Relaxed structures from a DFT study of the (20-23)[1-210] symmetric tilt grain boundary in hcp Ti

They can include metastable forms and reference structures, such as a clean host or a free molecule. Learned potentials proposed many of the starting structures, and made any amorphous part.

One form of the boundary (Ti52), relaxed in r2SCAN:
{"group": "Cmc2_1", "cell": {"a": 2.936, "b": 24.019, "c": 25.635}, "sites": [["Ti", "4a", 0, 0.0015, 0.5393], ["Ti", "4a", 0, 0.0096, 0.7881], ["Ti", "4a", 0, 0.0145, 0.3835], ["Ti", "4a", 0, 0.0316, 0.6431], ["Ti", "4a", 0, 0.1192, 0.0366], ["Ti", "4a", 0, 0.1398, 0.3858], ["Ti", "4a", 0, 0.1415, 0.2129], ["Ti", "4a", 0, 0.1494, 0.9301], ["Ti", "4a", 0, 0.1542, 0.6572], ["Ti", "4a", 0, 0.1647, 0.4973], ["Ti", "4a", 0, 0.1702, 0.7685], ["Ti", "4a", 0, 0.2535, 0.2018], ["Ti", "4a", 0, 0.2681, 0.9253], ["Ti", "4a", 0, 0.2812, 0.0823], ["Ti", "4a", 0, 0.2851, 0.5076], ["Ti", "4a", 0, 0.2934, 0.7984], ["Ti", "4a", 0, 0.2937, 0.3525], ["Ti", "4a", 0, 0.313, 0.6192], ["Ti", "4a", 0, 0.3997, 0.0726], ["Ti", "4a", 0, 0.4082, 0.8049], ["Ti", "4a", 0, 0.4099, 0.346], ["Ti", "4a", 0, 0.4186, 0.2257], ["Ti", "4a", 0, 0.4306, 0.6164], ["Ti", "4a", 0, 0.4307, 0.9625], ["Ti", "4a", 0, 0.4492, 0.4583], ["Ti", "4a", 0, 0.4611, 0.7114]]}

One form of the boundary (Ti54), relaxed in r2SCAN:
{"group": "Cmc2_1", "cell": {"a": 2.936, "b": 24.019, "c": 26.575}, "sites": [["Ti", "4a", 0, 0.0119, 0.8152], ["Ti", "4a", 0, 0.0184, 0.5631], ["Ti", "4a", 0, 0.0406, 0.4127], ["Ti", "4a", 0, 0.044, 0.6684], ["Ti", "4a", 0, 0.1006, 0.0582], ["Ti", "4a", 0, 0.13, 0.8357], ["Ti", "4a", 0, 0.1325, 0.2344], ["Ti", "4a", 0, 0.1404, 0.9526], ["Ti", "4a", 0, 0.1559, 0.408], ["Ti", "4a", 0, 0.16, 0.6832], ["Ti", "4a", 0, 0.1827, 0.5312], ["Ti", "4a", 0, 0.2562, 0.9597], ["Ti", "4a", 0, 0.2657, 0.1117], ["Ti", "4a", 0, 0.2707, 0.707], ["Ti", "4a", 0, 0.2797, 0.3788], ["Ti", "4a", 0, 0.2944, 0.2728], ["Ti", "4a", 0, 0.2977, 0.8156], ["Ti", "4a", 0, 0.2992, 0.5346], ["Ti", "4a", 0, 0.3386, 0.6357], ["Ti", "4a", 0, 0.3852, 0.0994], ["Ti", "4a", 0, 0.4087, 0.828], ["Ti", "4a", 0, 0.4098, 0.9908], ["Ti", "4a", 0, 0.4122, 0.2516], ["Ti", "4a", 0, 0.4407, 0.3942], ["Ti", "4a", 0, 0.4485, 0.6375], ["Ti", "4a", 0, 0.4658, 0.4862], ["Ti", "4a", 0, 0.4708, 0.7354]]}

One form of the boundary (Ti58), relaxed in r2SCAN:
{"group": "Cmc2_1", "cell": {"a": 2.936, "b": 24.019, "c": 28.53}, "sites": [["Ti", "4a", 0, 0.0024, 0.0246], ["Ti", "4a", 0, 0.0131, 0.1336], ["Ti", "4a", 0, 0.0171, 0.7749], ["Ti", "4a", 0, 0.0414, 0.9213], ["Ti", "4a", 0, 0.0988, 0.289], ["Ti", "4a", 0, 0.1136, 0.5196], ["Ti", "4a", 0, 0.1259, 0.3839], ["Ti", "4a", 0, 0.1271, 0.754], ["Ti", "4a", 0, 0.131, 0.1517], ["Ti", "4a", 0, 0.1551, 0.6517], ["Ti", "4a", 0, 0.1569, 0.9175], ["Ti", "4a", 0, 0.182, 0.0618], ["Ti", "4a", 0, 0.1942, 0.8201], ["Ti", "4a", 0, 0.2458, 0.3913], ["Ti", "4a", 0, 0.2658, 0.6407], ["Ti", "4a", 0, 0.2719, 0.4882], ["Ti", "4a", 0, 0.2757, 0.2281], ["Ti", "4a", 0, 0.2972, 0.0656], ["Ti", "4a", 0, 0.3037, 0.8167], ["Ti", "4a", 0, 0.322, 0.957], ["Ti", "4a", 0, 0.3279, 0.7261], ["Ti", "4a", 0, 0.3948, 0.4907], ["Ti", "4a", 0, 0.4088, 0.3439], ["Ti", "4a", 0, 0.4168, 0.5779], ["Ti", "4a", 0, 0.424, 0.094], ["Ti", "4a", 0, 0.4369, 0.1919], ["Ti", "4a", 0, 0.4428, 0.9502], ["Ti", "4a", 0, 0.4444, 0.7117], ["Ti", "4a", 0, 0.4738, 0.8536]]}

The cleaved cell (Ti52, net moment 0.9 μB), relaxed in r2SCAN:
52
Lattice="2.9357 0 0 -1.4679 12.0096 0 0 0 38.6351" pbc="T T F"
Ti 2.204 4.145 7.141
Ti -0.732 7.024 7.169
Ti 0.736 9.587 7.887
Ti 2.204 0.501 8.113
Ti 0.736 2.761 9.092
Ti 0.736 5.568 9.065
Ti -0.732 8.008 9.762
Ti -0.732 10.879 9.948
Ti 2.204 1.125 10.926
Ti 2.204 4.017 11.117
Ti 0.736 6.403 11.82
Ti 0.736 9.229 11.938
Ti -0.732 11.538 12.837
Ti 0.736 2.392 13.05
Ti 2.204 4.755 13.803
Ti -0.732 7.636 13.93
Ti 0.736 9.953 14.779
Ti 2.204 0.788 15.016
Ti 0.736 3.091 15.791
Ti 0.736 5.992 15.883
Ti -0.732 8.389 16.715
Ti -0.732 11.226 16.963
Ti 2.204 4.29 17.85
Ti 2.204 1.47 17.893
Ti 0.736 6.727 18.529
Ti 0.736 9.67 18.883
Ti -0.732 11.894 20.023
Ti 0.736 2.569 20.29
Ti 2.204 5.041 20.288
Ti -0.732 7.922 20.644
Ti 0.736 10.051 21.728
Ti 0.736 6.202 22.272
Ti 2.204 1.016 22.516
Ti 2.204 3.769 22.651
Ti -0.732 8.135 23.729
Ti -0.732 10.904 23.888
Ti 0.736 5.681 24.744
Ti 0.736 2.706 24.752
Ti 2.204 0.443 25.661
Ti 0.736 9.538 25.874
Ti -0.732 7.212 26.724
Ti 2.204 4.415 26.782
Ti 0.736 2.066 27.507
Ti -0.732 11.139 27.738
Ti 0.736 8.885 28.72
Ti 0.736 6.008 28.893
Ti 2.204 0.783 29.533
Ti 2.204 3.581 29.572
Ti -0.732 10.538 30.547
Ti -0.732 7.591 30.77
Ti 0.736 2.146 31.494
Ti 0.736 5.027 31.477

The cleaved cell (Ti52, net moment 1.4 μB), relaxed in r2SCAN:
52
Lattice="2.9357 0 0 -1.4679 12.0096 0 0 0 38.6351" pbc="T T F"
Ti 2.227 0.986 7.16
Ti 2.231 3.864 7.152
Ti 0.762 6.474 7.83
Ti 0.76 9.42 8.08
Ti 0.761 2.425 9.082
Ti -0.708 11.656 9.127
Ti 2.229 4.891 9.684
Ti -0.707 7.761 9.886
Ti 0.761 10.009 10.91
Ti 2.228 0.877 11.193
Ti 0.761 3.217 11.802
Ti 0.761 6.06 11.847
Ti -0.707 8.427 12.762
Ti -0.707 11.295 13.085
Ti 2.229 4.378 13.853
Ti 2.229 1.569 13.977
Ti 0.761 6.773 14.556
Ti 0.761 9.71 14.951
Ti -0.706 11.942 16.083
Ti 2.229 5.08 16.306
Ti 0.761 2.618 16.391
Ti -0.706 7.956 16.688
Ti 0.764 10.088 17.796
Ti 0.763 6.236 18.292
Ti 2.223 1.049 18.573
Ti 2.234 3.813 18.723
Ti -0.702 8.165 19.782
Ti -0.704 10.951 19.953
Ti 0.766 2.688 20.812
Ti 0.766 5.677 20.756
Ti 2.236 0.464 21.777
Ti 0.766 9.591 21.926
Ti -0.702 7.237 22.694
Ti 2.234 4.374 22.792
Ti 0.767 2.077 23.657
Ti -0.701 11.18 23.863
Ti 0.767 8.865 24.685
Ti 0.767 5.992 24.796
Ti 2.235 3.656 25.594
Ti 2.235 0.774 25.796
Ti -0.701 10.469 26.687
Ti -0.701 7.642 26.792
Ti 0.768 5.27 27.51
Ti 0.767 2.368 27.708
Ti 2.234 0.112 28.68
Ti 0.766 9.249 28.858
Ti 2.237 4.006 29.532
Ti -0.701 6.814 29.558
Ti 0.77 1.743 30.517
Ti -0.704 10.827 30.738
Ti 0.771 5.392 31.483
Ti 0.76 8.268 31.453
